Relaxed surfaces of Cs3Ga3Te2S4 (C2/c)

Miller indices refer to the conventional cell with roughly a = 7.7 Å, b = 12.5 Å, c = 18.4 Å, beta = 114.0°. A slab's termination, or an adsorbate's site, needn't be the most stable one. Unless it was free, the lattice is the bulk crystal's, which may come from another functional.

A (110) slab (12 Cs, 12 Ga, 16 S and 8 Te atoms), relaxed in r2SCAN+rVV10:
48
Lattice="7.3698 0 0 -3.4977 18.2211 0 0 0 27.0843" pbc="T T F"
Cs -3.336 17.906 8.366
Te -0.82 11.245 8.601
Cs 1.342 6.451 8.732
S 0.298 17.365 8.749
S 5.095 5.521 8.812
Cs 2.836 12.261 9.03
Te 2.042 2.815 9.778
S -2.449 14.91 9.952
S 3.529 8.776 10.178
Ga 4.305 4.008 10.319
Ga 3.552 0.745 10.372
Ga -1.116 13.102 10.449
Ga -0.486 16.017 10.398
Ga -1.826 9.803 10.544
Ga 4.817 6.916 10.581
Te 5.813 1.933 10.916
S 0.778 14.223 11.057
S -0.618 7.977 11.24
S -0.783 17.599 12.038
S 4.007 5.437 12.119
Te -2.199 11.645 12.359
Cs 2.977 16.829 12.649
Cs 1.446 10.384 12.799
Cs 0.365 4.82 12.882
Cs 3.754 2.135 14.203
Cs -0.824 14.792 14.286
Cs 5.014 8.347 14.436
Te 2.82 13.531 14.726
S 0.113 1.518 14.965
S 1.404 7.578 15.046
S 1.239 17.199 15.844
S -0.157 10.953 16.027
Te 5.676 5.022 16.168
Ga 6.672 0.039 16.504
Ga 2.448 15.373 16.54
Ga 1.738 12.074 16.636
Ga 0.568 6.211 16.713
Ga 1.108 9.16 16.686
Ga -0.186 2.947 16.765
S -2.908 16.4 16.906
S 3.07 10.267 17.133
Te 2.077 4.14 17.306
Cs -2.214 12.915 18.054
S 6.395 1.434 18.272
S 0.324 7.812 18.335
Cs 2.777 0.504 18.353
Te 1.441 13.931 18.483
Cs 3.957 7.271 18.718

A (010) slab (12 Cs, 12 Ga, 16 S and 8 Te atoms), relaxed in r2SCAN+rVV10:
48
Lattice="7.5132 0 0 0.0831 17.0088 0 0 0 26.6108" pbc="T T F"
Te 6.53 8.959 8.44
Cs 5.697 12.757 8.412
Te 4.864 16.554 8.44
Cs 0.759 1.544 8.46
Cs 3.04 6.96 8.46
S 3.856 3.495 9.005
S 7.455 5.01 9.005
S 2.566 10.876 8.959
S 1.315 14.637 8.959
Ga 4.408 1.56 10.087
Ga 6.903 6.944 10.087
Ga 0.775 10.027 10.082
Ga 1.941 12.757 10.09
Ga 3.106 15.487 10.082
Ga 5.656 4.252 10.201
S 0.188 11.901 11.295
S 3.693 13.612 11.295
S 6.162 2.332 11.351
S 5.149 6.172 11.351
Te 2.601 0.523 11.665
Te 1.197 7.981 11.665
Cs 4.752 10.029 11.868
Cs 6.643 15.485 11.868
Cs 1.899 4.252 12.109
Cs 1.941 12.757 14.501
Cs 4.71 1.524 14.743
Cs 6.601 6.98 14.743
Te 2.642 9.028 14.946
Te 1.239 16.486 14.946
S 0.147 3.397 15.316
S 3.651 5.108 15.316
S 6.204 10.837 15.26
S 5.191 14.677 15.26
Ga 5.697 12.757 16.409
Ga 0.734 1.522 16.528
Ga 1.899 4.252 16.52
Ga 3.065 6.982 16.528
Ga 4.45 10.065 16.524
Ga 6.945 15.449 16.524
S 3.898 11.999 17.605
S 7.497 13.514 17.605
S 2.525 2.372 17.652
S 1.273 6.133 17.652
Te 6.489 0.455 18.171
Cs 5.656 4.252 18.199
Te 4.822 8.05 18.171
Cs 0.8 10.049 18.151
Cs 3.081 15.465 18.151

A (11-2) slab (12 Cs, 12 Ga, 16 S and 8 Te atoms), relaxed in r2SCAN+rVV10 with the first 18 atoms held:
48
Lattice="7.3698 0 0 3.5824 18.1703 0 0 0 28.4915" pbc="T T F"
S 7.008 5.124 12.043
S 2.874 3.841 12.335
Te 2.672 7.942 12.772
Ga 1.598 5.576 13.137
Ga 7.045 14.655 13.152
Cs 2.663 11.703 13.318
Cs 6.347 8.869 13.357
S 6.31 12.501 13.467
Te 5.5 16.475 14.241
Te 9.324 15.318 14.251
S 4.932 1.122 15.024
Cs 4.895 4.754 15.134
Cs 1.209 1.92 15.174
Ga 7.779 17.138 15.339
Ga 2.274 8.046 15.355
Te 1.2 5.681 15.719
S 8.368 9.782 16.156
S 4.234 8.498 16.449
Te 5.579 0.244 8.107
Te 4.667 8.089 8.577
S 0.972 3.42 8.956
Cs 4.645 4.287 9.245
Ga 7.253 1.479 9.335
Cs 8.335 7.421 9.305
Ga 5.364 10.193 9.61
S 4.273 12.033 10.239
S 7.429 10.674 10.36
Cs 3.425 15.533 10.437
S 7.098 14.643 10.863
Ga 0.924 3.405 11.242
Ga 6.325 12.522 11.168
S 7.591 1.25 11.561
Cs 3.968 0.371 11.688
Cs 7.274 13.252 16.804
S 3.65 12.372 16.93
Ga 2.948 10.218 17.25
Ga 4.917 1.1 17.323
S 7.726 17.15 17.628
S 3.813 2.948 18.131
Cs 4.03 16.26 18.054
S 6.969 1.589 18.253
Ga 5.877 3.429 18.882
Cs 2.907 6.201 19.186
Cs 6.596 9.335 19.247
Ga 3.988 12.143 19.157
S 2.9 10.202 19.535
Te 6.575 5.533 19.914
Te 5.663 13.378 20.384

A (11-1) slab (12 Cs, 12 Ga, 16 S and 8 Te atoms), relaxed in r2SCAN+rVV10 with the first 16 atoms held:
48
Lattice="7.3698 0 0 0.0424 17.0089 0 0 0 29.0735" pbc="T T F"
Te 2.961 9.105 12.758
Ga 1.192 4.314 12.96
Cs 6.637 10.179 12.974
S 7.298 6.212 13.078
S 3.164 5.117 13.808
Ga 1.887 7.023 13.94
S 0.474 2.42 14.016
Cs 4.176 1.681 14.42
Cs 0.275 15.464 14.654
Ga 2.564 10.121 15.134
S 3.978 14.725 15.058
S 1.287 12.028 15.265
S 4.524 10.933 15.995
Cs 5.184 6.966 16.099
Ga 3.26 12.831 16.114
Te 1.49 8.04 16.316
Cs 3.712 15.192 8.236
S 7.298 14.546 8.614
Te 4.999 7.65 8.676
Ga 5.624 9.98 9.067
S 4.481 11.895 9.126
S 0.308 10.727 9.6
Cs 1.307 7.303 9.743
Ga 6.553 12.722 9.742
Ga 7.227 15.511 10.688
S 1.383 3.564 10.822
Cs 5.082 4.482 10.89
Te 5.705 0.668 10.975
Te 2.158 16.513 11.469
Ga 0.617 1.639 11.811
S 6.512 13.635 11.85
Cs 2.863 12.894 12.11
Cs 1.589 4.251 16.964
S 5.309 3.51 17.223
Ga 3.835 15.505 17.262
Te 2.293 0.632 17.604
Te 6.116 16.477 18.098
Cs 6.739 12.663 18.183
S 3.068 13.58 18.251
Ga 4.594 1.633 18.385
Ga 5.268 4.422 19.331
Cs 3.145 9.842 19.331
S 4.143 6.418 19.474
S 7.34 5.249 19.948
Ga 6.197 7.165 20.006
Te 6.823 9.495 20.398
S 4.523 2.598 20.46
Cs 0.74 1.952 20.837

A (114) slab (24 Cs, 24 Ga, 32 S and 16 Te atoms), relaxed in r2SCAN+rVV10:
96
Lattice="7.3698 0 0 -2.9184 36.585 0 0 0 29.2285" pbc="T T F"
Te 0.888 8.007 7.946
Ga 0.846 5.654 8.545
S 6.463 4.315 8.902
Cs 4.559 7.399 9.002
Cs 4.406 1.222 9.13
Te -1.08 30.716 9.243
Ga 0.951 32.224 9.53
S 1.057 34.332 9.541
S 2.49 4.517 9.616
S 0.855 1.038 9.938
Ga 0.646 3.286 10.226
Cs 4.129 27.273 10.242
S 1.337 20.612 10.377
S 3.235 24.023 10.394
Cs -2.721 34.158 10.428
Ga 3.103 21.933 10.614
Te 5.262 13.9 10.779
Te 2.637 30.716 10.798
Cs -0.833 17.729 11.014
S 0.483 27.22 11.023
Cs -0.531 23.706 11.111
Ga 0.312 29.504 11.115
S 3.458 10.187 11.306
Ga 5.249 11.524 11.262
Te 2.879 16.882 11.629
S 4.502 20.671 11.834
Cs 1.139 7.243 11.933
Ga 2.546 19.437 11.947
Cs 1.492 13.173 12.141
Ga 0.314 1.119 12.163
S 0.246 3.382 12.474
S -0.672 10.355 12.541
S 4.921 6.915 12.634
Te 2.485 36.58 12.74
Ga 4.745 9.161 12.895
Cs 3.903 3.518 13.079
Ga -0.252 27.421 13.172
S -0.491 29.684 13.282
Cs 0.669 33.035 13.297
S 5.145 26.315 13.544
Te -1.028 36.404 13.813
Ga 1.85 16.963 14.051
Cs 3.146 23.516 14.091
S 4.228 33.018 14.171
Te 1.428 19.532 14.319
S -0.089 15.79 14.362
Cs 3.218 29.328 14.357
Ga 4.058 35.303 14.393
Ga 4.223 7.005 14.835
Cs 5.063 12.98 14.872
Te -0.517 22.776 14.909
S 1 26.518 14.866
S 4.053 9.29 15.057
Cs 5.135 18.792 15.138
Ga -0.939 25.344 15.177
Te 1.94 5.904 15.416
S 3.136 15.993 15.685
Cs 0.242 9.273 15.932
S 1.402 12.624 15.947
Cs -0.073 2.204 16.149
Ga 1.163 14.887 16.057
Ga 3.536 33.147 16.333
Te 5.796 5.727 16.488
S 3.36 35.393 16.595
S 1.584 31.953 16.688
S 3.584 2.341 16.755
Ga 3.516 4.604 17.065
Cs -0.581 29.134 17.087
Ga -1.635 22.871 17.282
Cs -0.228 35.065 17.295
S 3.779 21.637 17.395
Te -1.968 25.426 17.6
S -2.547 32.121 17.923
Ga 3.032 30.784 17.966
Ga 0.599 12.804 18.113
Cs 1.442 18.601 18.118
S 0.428 15.088 18.206
Cs 1.744 24.579 18.215
Te 5.644 11.592 18.431
Te 3.019 28.408 18.449
Ga 5.178 20.375 18.615
Cs 3.632 8.15 18.801
S 5.046 18.285 18.834
S -0.426 21.696 18.852
Ga 3.184 2.437 19.003
Cs 4.152 15.035 18.986
S 2.974 4.685 19.29
S 1.34 1.206 19.613
S -0.146 7.976 19.688
Ga -0.04 10.084 19.699
Te 1.991 11.592 19.986
Cs 6.793 4.501 20.099
Cs 3.722 34.908 20.227
S 4.737 1.408 20.327
Ga 2.983 0.069 20.683
Te 0.023 34.301 21.282

A (22-3) slab (24 Cs, 24 Ga, 32 S and 16 Te atoms), relaxed in r2SCAN+rVV10 with the first 30 atoms held:
96
Lattice="7.3698 0 0 3.6248 34.5998 0 0 0 30.5155" pbc="T T F"
Ga 5.427 5.173 12.793
Ga 3.012 28.363 12.836
Ga 4.239 16.942 12.94
Ga 3.547 30.825 14.398
Ga 6.104 7.994 14.545
Ga 4.774 19.404 14.502
Cs 1.355 4.713 14.904
S 4.827 9.842 15.03
S 3.51 21.247 14.973
Cs 3.815 13.332 15.071
Cs 6.535 27.947 15.077
S 10.182 28.759 15.085
S 4.056 17.346 15.185
Te 6.544 24.148 15.198
Te 9.372 32.807 15.152
Te 5.03 5.728 15.317
S 7.518 12.53 15.33
S 1.392 1.118 15.43
Cs 5.039 1.93 15.438
Cs 7.758 16.545 15.444
Te 5.826 31.669 15.364
S 8.064 8.63 15.543
S 6.746 20.034 15.485
Cs 2.85 25.163 15.612
Ga 6.8 10.473 16.014
Ga 5.47 21.883 15.97
Ga 4.281 33.651 16.117
Ga 7.335 12.934 17.576
Ga 1.192 1.513 17.679
Ga 6.146 24.703 17.723
Te 1.099 6.759 7.767
Ga 1.745 8.953 8.631
Cs 4.774 6.255 8.725
Cs 7.297 14.269 8.755
Te 5.728 33.584 8.807
S 8.005 10.856 8.983
S 3.503 13.498 9.013
S 4.823 2.301 9.087
Cs 1.119 3.193 9.233
S 3.792 9.555 9.343
Ga 3.744 0.451 9.801
Ga 2.699 11.521 9.79
Te 8.718 23.54 11.08
Ga 3.412 14.086 11.222
Ga 4.765 2.698 11.338
Cs 7.404 31.183 11.618
Ga 9.416 25.799 11.712
S 3.469 4.533 11.811
Te 1.954 16.168 11.905
Cs 5.001 22.943 11.89
S 4.056 0.638 12.035
Te 6.54 7.408 12.005
S 2.641 12.046 12.022
S 8.322 27.711 11.997
Cs 6.349 11.243 12.063
Te 5.724 14.912 12.175
S 3.73 30.407 12.156
S 6.714 3.325 12.342
S 4.991 19.023 12.276
Cs 4.072 34.372 12.281
S 4.113 26.403 12.385
Cs 8.699 19.933 12.484
Cs 2.782 8.438 12.611
Cs 8.792 21.439 17.905
Cs 2.875 9.943 18.031
S 7.461 3.473 18.131
S 6.582 10.854 18.239
S 4.86 26.551 18.174
Cs 3.756 30.104 18.234
Te 5.85 14.964 18.341
S 4.099 34.069 18.359
S 3.251 2.165 18.518
S 8.933 17.83 18.493
Cs 5.225 18.633 18.452
Te 5.034 22.468 18.51
S 7.518 29.239 18.481
Cs 6.573 6.933 18.625
Te 2.25 13.709 18.611
S 8.105 25.343 18.704
Ga 2.158 4.078 18.804
Cs 7.795 33.293 18.898
Ga 6.809 27.179 19.177
Ga 8.162 15.791 19.293
Te 2.856 6.336 19.436
Ga 8.875 18.356 20.725
Ga 7.83 29.426 20.715
S 7.782 20.322 21.172
Cs 3.085 26.683 21.282
S 6.75 27.576 21.429
S 8.071 16.378 21.503
S 3.569 19.021 21.533
Te 9.471 30.892 21.709
Cs 4.277 15.607 21.761
Cs 6.8 23.622 21.79
Ga 2.46 20.924 21.884
Te 3.106 23.118 22.748

A (22-3) slab (36 Cs, 36 Ga, 48 S and 24 Te atoms), relaxed in r2SCAN+rVV10 with the first 30 atoms held:
144
Lattice="7.3698 0 0 3.6248 34.5998 0 0 0 36.8706" pbc="T T F"
Ga 6.8 10.473 16.014
Ga 5.47 21.883 15.97
Ga 4.281 33.651 16.117
Ga 7.335 12.934 17.576
Ga 1.192 1.513 17.679
Ga 6.146 24.703 17.723
Cs 8.767 21.422 18.081
S 7.298 3.356 18.15
S 4.87 26.552 18.208
Cs 3.858 30.041 18.249
Cs 2.952 10.056 18.255
S 6.599 10.868 18.263
Te 5.79 14.916 18.329
Te 2.961 6.258 18.376
S 4.099 34.056 18.363
Te 2.244 13.779 18.541
Te 5.072 22.438 18.495
S 7.56 29.24 18.508
S 8.804 17.827 18.608
Cs 5.081 18.639 18.616
Cs 7.801 33.254 18.622
S 3.164 2.144 18.663
S 8.106 25.339 18.72
Cs 6.637 7.273 18.789
Ga 1.887 3.992 19.148
Ga 6.842 27.182 19.191
Ga 8.069 15.761 19.295
Ga 7.377 29.644 20.753
Ga 2.564 6.813 20.9
Ga 8.604 18.223 20.857
Te 1.065 6.78 7.721
Ga 1.672 8.959 8.65
Cs 7.2 14.261 8.622
Cs 4.745 6.311 8.711
Te 5.692 33.635 8.826
S 3.412 13.487 8.928
S 7.917 10.857 8.981
S 4.809 2.316 9.12
Cs 1.107 3.251 9.268
S 3.704 9.572 9.401
Ga 2.603 11.548 9.785
Ga 3.696 0.497 9.855
Te 8.513 23.512 10.905
Ga 3.303 14.166 11.11
Ga 4.735 2.761 11.362
Cs 7.114 30.987 11.441
Te 1.861 16.319 11.605
S 3.492 4.636 11.803
Ga 9.133 25.716 11.757
Cs 4.824 23.015 11.867
Te 6.582 7.459 11.971
Cs 6.253 11.313 12.034
S 2.536 12.161 11.997
Te 5.621 15.016 12.033
S 3.951 0.738 12.088
S 7.986 27.595 12.141
S 3.378 30.322 12.141
S 4.957 19.185 12.171
Cs 3.968 34.394 12.265
S 6.704 3.344 12.36
S 3.808 26.359 12.44
Cs 8.608 20.033 12.559
Cs 2.795 8.45 12.66
Ga 4.128 17.096 12.652
Ga 5.468 5.234 12.793
Ga 10.04 28.293 12.911
Ga 4.718 19.44 14.42
Ga 3.408 30.799 14.373
Ga 6.163 8.007 14.514
Cs 1.391 4.692 14.937
S 3.89 17.388 14.946
S 4.846 9.825 15.03
Cs 3.803 13.437 15.045
S 3.498 21.324 14.967
Te 6.603 24.114 15.183
Cs 6.411 27.983 15.229
S 10.086 28.754 15.167
Te 5.757 31.687 15.176
Te 9.333 32.84 15.182
Te 5.072 5.768 15.314
S 7.502 12.538 15.329
Cs 7.662 16.478 15.264
S 1.399 1.125 15.439
Cs 5.053 1.943 15.466
S 8.084 8.634 15.572
S 6.654 19.967 15.556
Cs 2.844 25.151 15.744
Cs 5.19 3.544 21.126
S 1.38 8.729 21.315
S 7.32 20.062 21.298
Cs 2.981 26.753 21.405
S 6.635 27.57 21.432
S 7.901 16.158 21.542
Cs 1.623 0.712 21.641
Cs 7.741 12.218 21.607
Te 2.962 22.928 21.557
Te 1.43 4.581 21.687
Te 9.695 30.455 21.688
Te 5.901 31.608 21.695
S 8.943 34.541 21.703
Cs 4.231 15.259 21.826
S 3.188 18.87 21.84
S 4.536 7.372 21.904
S 4.144 11.308 21.925
Cs 6.643 24.003 21.934
Ga 9.241 20.689 22.356
Ga 3.316 9.255 22.451
Ga 8.251 32.497 22.498
Ga 5.363 0.402 23.959
Ga 2.566 23.461 24.078
Ga 3.905 11.6 24.219
Cs 5.238 20.245 24.211
Cs 6.795 8.663 24.312
S 4.226 2.336 24.431
S 8.699 25.352 24.511
Cs 7.691 28.901 24.605
S 7.417 1.101 24.729
S 3.076 9.511 24.7
S 8.281 32.973 24.729
Te 2.413 13.68 24.837
Cs 9.15 17.382 24.837
S 4.083 27.958 24.783
S 5.498 16.534 24.874
Te 8.821 21.236 24.9
Cs 3.209 5.681 25.003
Ga 6.271 2.98 25.114
S 4.542 24.059 25.068
Te 6.173 12.376 25.266
Cs 4.544 32.308 25.43
Ga 3.299 25.935 25.509
Ga 4.731 14.529 25.761
Te 6.891 5.183 25.966
Ga 4.338 28.199 27.015
Ga 5.431 17.148 27.086
S 4.33 19.124 27.47
Cs 6.926 25.445 27.603
S 3.225 26.379 27.751
S 4.622 15.209 27.942
S 7.486 17.839 27.89
Te 5.967 29.661 28.045
Cs 8.204 14.434 28.248
Ga 6.362 19.737 28.221
Cs 3.289 22.385 28.16
Te 6.968 21.915 29.15

A (111) slab (18 Cs, 18 Ga, 24 S and 12 Te atoms), relaxed in r2SCAN+rVV10 with the first 36 atoms held:
72
Lattice="7.3698 0 0 0.332 21.4074 0 0 0 32.7794" pbc="T T F"
Ga 3.26 20.938 12.507
Cs 0.346 7.102 12.755
Cs 5.039 10.86 13.326
Ga 2.564 18.187 13.362
S 4.524 19.353 13.559
S 2.727 1.465 13.721
S 1.392 10.31 13.923
S 7.298 13.829 14.085
Cs 6.45 0.915 14.318
Ga 1.887 14.996 14.281
Cs 3.773 4.673 14.889
Ga 1.192 12.244 15.137
S 3.164 13.397 15.328
Te 1.49 17.241 15.561
S 0.105 4.327 15.658
Te 5.748 8.152 15.896
Ga 0.657 9.435 15.917
Cs 5.184 16.254 16.038
Cs 3.097 20.854 16.742
Ga 7.292 6.265 16.863
Te 2.202 7.548 16.883
S 0.474 11.373 17.122
Te 6.791 19.866 17.218
S 4.785 2.303 17.452
Ga 6.757 3.456 17.643
Cs 4.176 11.028 17.89
Ga 6.062 0.704 18.498
Cs 1.499 14.785 18.461
S 0.651 1.871 18.695
S 6.557 5.39 18.856
S 5.222 14.235 19.059
S 3.758 17.754 19.22
Ga 5.717 18.921 19.417
Cs 2.91 4.84 19.454
Cs 0.233 8.598 20.025
Ga 5.022 16.169 20.272
Cs 1.329 7.223 8.382
S 5.072 6.403 8.733
S 3.447 9.907 9.124
Ga 5.249 11.156 9.518
Cs 0.116 0.75 9.921
Te 5.277 13.543 9.931
Ga 4.816 8.274 9.982
S 6.72 9.579 10.199
S 3.7 0.381 10.55
Te 2.001 4.19 10.596
Ga 4.3 5.439 10.658
Cs 1.499 12.419 10.95
Ga 3.51 2.339 11.714
Te 5.798 3.613 11.798
S 4.086 7.358 11.935
Cs 6.55 16.906 11.885
Te 2.891 15.945 12.043
S 1.259 19.812 12.393
S 7.022 17.296 20.386
Te 5.39 21.163 20.737
S 3.863 8.342 20.845
Cs 1.731 20.202 20.894
Te 2.151 12.087 20.981
Ga 4.439 13.361 21.065
Cs 6.45 3.281 21.83
Ga 3.649 10.261 22.121
Te 5.948 11.51 22.184
S 4.249 15.319 22.229
S 1.229 6.121 22.58
Te 2.672 2.157 22.848
Ga 3.133 7.426 22.798
Cs 0.463 14.95 22.859
Ga 2.701 4.544 23.261
S 4.502 5.793 23.655
S 2.877 9.297 24.046
Cs 6.62 8.477 24.398

A (011) slab (18 Cs, 18 Ga, 24 S and 12 Te atoms), relaxed in r2SCAN+rVV10 with the first 24 atoms held:
72
Lattice="7.5132 0 0 0.0831 21.2157 0 0 0 30.7849" pbc="T T F"
Cs 2.93 3.716 13.291
S 2.559 19.286 13.273
Cs 5.697 0.02 13.833
Ga 0.775 7.306 13.762
Te 1.278 15.312 13.762
Ga 0.816 17.894 13.789
S 0.244 9.533 13.964
Te 6.443 5.569 14.407
S 3.72 10.816 14.919
S 2.518 7.21 15.243
Cs 4.791 16.91 15.22
Ga 2.024 20.119 15.331
S 1.405 1.114 15.542
Ga 1.982 9.42 15.454
Cs 6.728 12.628 15.565
S 0.286 18.723 15.865
Te 4.993 2.754 16.378
S 3.762 20.005 16.821
Ga 3.148 1.017 17.023
Cs 5.739 8.303 16.952
Ga 3.189 11.645 16.996
Te 2.727 14.227 17.023
Cs 0.993 4.608 17.494
S 1.447 10.253 17.512
Te 3.906 19.408 7.937
Cs 7.34 8.517 8.209
S 6.277 1.68 8.333
Te 3.549 8.754 8.471
Ga 4.726 0.175 8.96
Cs 2.091 3.535 8.982
S 3.967 13.038 9.015
Ga 4.49 10.904 9.139
S 7.487 14.546 9.908
Cs 1.112 20.623 10.24
Ga 5.746 2.613 10.337
Cs 3.161 16.336 10.37
S 5.142 4.8 10.473
S 6.272 10.937 10.513
Ga 5.762 13.196 10.454
S 4.027 1.186 10.893
Te 1.201 6.577 11.247
S 7.504 2.595 11.796
Ga 6.899 4.819 11.94
Cs 1.938 12.082 11.877
Ga 6.946 15.435 11.923
Te 6.472 18.03 11.91
Cs 4.653 8.323 12.352
S 5.162 14.098 12.473
S 6.357 15.441 18.311
Cs 6.783 0.001 18.433
Ga 4.537 3.504 18.845
Te 5.047 11.509 18.875
Ga 4.573 14.104 18.862
Cs 2.068 17.457 18.908
S 3.932 5.728 18.988
Te 2.722 1.746 19.538
S 7.409 7.138 19.892
S 6.294 3.524 20.312
Ga 5.757 16.343 20.331
S 5.247 18.602 20.271
Ga 5.69 5.71 20.448
Cs 0.845 13.203 20.415
Cs 2.894 8.916 20.545
S 4.032 14.993 20.876
Ga 7.029 18.635 21.646
Cs 1.832 4.788 21.803
Ga 6.71 8.149 21.825
S 7.552 16.501 21.77
Te 0.457 20.785 22.314
S 5.159 6.643 22.452
Cs 4.179 21.022 22.576
Te 0.1 10.131 22.848

A (112) slab (18 Cs, 18 Ga, 24 S and 12 Te atoms), relaxed in r2SCAN+rVV10 with the first 26 atoms held:
72
Lattice="7.3698 0 0 -3.208 25.8478 0 0 0 29.1756" pbc="T T F"
S 3.978 22.25 12.443
S 0.184 3.598 12.479
Te -1.296 25.65 13.005
Cs 1.209 7.209 13.114
Ga 5.427 11.452 13.228
Ga 3.795 24.388 13.24
Cs 3.886 3.412 13.3
S 3.468 10.269 13.267
S 4.932 6.788 13.808
Te 5.03 13.907 14.037
Cs -0.733 17.681 14.476
Ga 4.732 8.925 14.614
S -0.666 10.092 14.572
S 1.287 20.623 14.604
Ga 3.26 21.79 14.562
Cs 1.355 13.034 14.7
Te 2.961 16.808 15.139
S 3.059 23.927 15.367
Cs -0.057 1.455 15.875
Ga 4.197 6.327 15.936
Ga 2.564 19.263 15.947
S 4.524 20.446 15.908
Cs -0.588 23.506 16.062
Te 1.918 5.066 16.171
S 3.645 1.269 16.697
S 4.014 8.465 16.732
Te 0.394 21.939 8.293
S 0.648 17.659 8.527
Cs 4.775 2.734 8.956
Cs 4.089 23.259 9.119
S -0.441 5.472 9.179
Ga 0.032 19.67 9.175
Ga 1.369 6.777 9.322
Te 1.393 9.193 9.318
S 1.149 1.956 9.535
S 2.831 5.346 10.313
Cs 2.731 13.107 10.286
S 4.94 15.828 10.321
Ga 0.914 4.06 10.359
Ga -0.496 17.011 10.385
Cs 5.001 8.345 10.455
Te -0.908 11.969 10.863
S -0.885 19.182 11.187
Ga 0.394 1.448 11.632
Cs 2.936 18.459 11.608
Te 5.506 0.116 11.715
Ga -1.253 14.438 11.689
S 0.687 15.657 11.821
Cs 0.256 22.411 11.991
Cs 0.366 8.304 17.185
S -0.065 15.058 17.354
Ga 3.436 3.419 17.544
Te 5.694 4.751 17.46
Ga 1.874 16.277 17.486
Cs 5.056 12.257 17.568
S 1.507 11.533 17.988
Te 1.53 18.746 18.313
Cs 2.99 22.37 18.721
Ga 2.916 0.807 18.817
Ga 1.117 13.704 18.791
S 3.052 14.887 18.855
Cs -2.109 17.609 18.89
S -2.21 25.369 18.863
S 2.68 2.911 19.641
Te -0.771 21.522 19.858
Ga -0.747 23.938 19.854
Ga 0.59 11.045 20.001
S 1.062 25.243 19.997
Cs 3.903 7.456 20.057
Cs 6.425 2.133 20.22
S -0.027 13.056 20.649
Te 0.227 8.776 20.883

A (22-3) slab (24 Cs, 24 Ga, 32 S and 16 Te atoms), relaxed in r2SCAN+rVV10 with the first 48 atoms held:
96
Lattice="7.3698 0 0 3.6248 34.5998 0 0 0 27.6313" pbc="T T F"
Ga 3.547 30.825 11.368
Ga 6.104 7.994 11.514
Ga 4.774 19.404 11.471
Cs 1.355 4.713 11.873
S 3.51 21.247 11.942
S 4.827 9.842 12
Cs 3.815 13.332 12.041
Cs 6.535 27.947 12.046
S 10.182 28.759 12.054
Te 9.372 32.807 12.121
S 4.056 17.346 12.154
Te 6.544 24.148 12.167
Te 5.03 5.728 12.287
S 7.518 12.53 12.299
Te 5.826 31.669 12.333
S 1.392 1.118 12.4
Cs 5.039 1.93 12.407
Cs 7.758 16.545 12.413
S 8.064 8.63 12.512
S 6.746 20.034 12.454
Cs 2.85 25.163 12.581
Ga 5.47 21.883 12.94
Ga 6.8 10.473 12.983
Ga 4.281 33.651 13.086
Ga 7.335 12.934 14.545
Ga 1.192 1.513 14.648
Ga 6.146 24.703 14.692
S 7.298 3.356 15.119
Cs 8.767 21.422 15.051
Cs 2.952 10.056 15.224
S 6.599 10.868 15.232
S 4.87 26.552 15.177
Cs 3.858 30.041 15.218
Te 2.961 6.258 15.345
Te 5.79 14.916 15.298
S 4.099 34.056 15.332
Te 2.244 13.779 15.511
Te 5.072 22.438 15.464
S 7.56 29.24 15.477
S 3.164 2.144 15.632
S 8.804 17.827 15.577
Cs 5.081 18.639 15.585
Cs 7.801 33.254 15.591
S 8.106 25.339 15.69
Cs 6.637 7.273 15.758
Ga 1.887 3.992 16.117
Ga 6.842 27.182 16.16
Ga 8.069 15.761 16.264
Te 8.561 23.593 7.981
S 4.092 0.416 8.648
Ga 3.284 14.073 8.588
Ga 9.261 25.838 8.647
S 2.808 11.997 8.659
Ga 4.545 2.48 8.755
Cs 7.584 31.427 8.838
S 3.365 4.366 8.87
Te 6.392 7.435 8.943
Te 1.854 16.19 8.875
Cs 4.863 22.969 8.851
S 8.189 27.777 8.936
Cs 6.578 11.436 9.033
Te 5.646 15.021 8.963
S 3.691 30.406 9.127
Cs 0.502 0.044 9.16
S 4.919 19.092 9.226
S 6.58 3.264 9.339
S 3.961 26.412 9.321
Cs 8.636 20.004 9.439
Cs 2.721 8.58 9.533
Ga 5.342 5.156 9.734
Ga 4.167 17.016 9.837
Ga 10.244 28.373 9.785
Ga 8.742 18.212 17.847
Ga 7.449 29.57 17.795
Ga 2.65 6.83 17.897
Cs 5.271 3.406 18.099
Cs 2.981 26.582 18.192
S 1.411 8.723 18.292
S 7.656 20.174 18.311
S 6.697 27.494 18.405
Cs 7.49 11.942 18.472
S 7.926 16.18 18.505
Cs 1.414 0.55 18.598
Te 1.6 4.551 18.688
S 3.427 18.809 18.696
Te 5.971 31.565 18.668
S 4.626 7.62 18.761
Cs 4.032 15.159 18.793
Cs 6.753 23.617 18.78
Te 9.762 30.396 18.756
Ga 3.447 9.506 18.876
S 3.899 11.57 18.983
Ga 2.355 20.748 18.985
Ga 8.333 32.513 19.044
S 8.808 34.589 18.972
Te 3.055 22.993 19.651
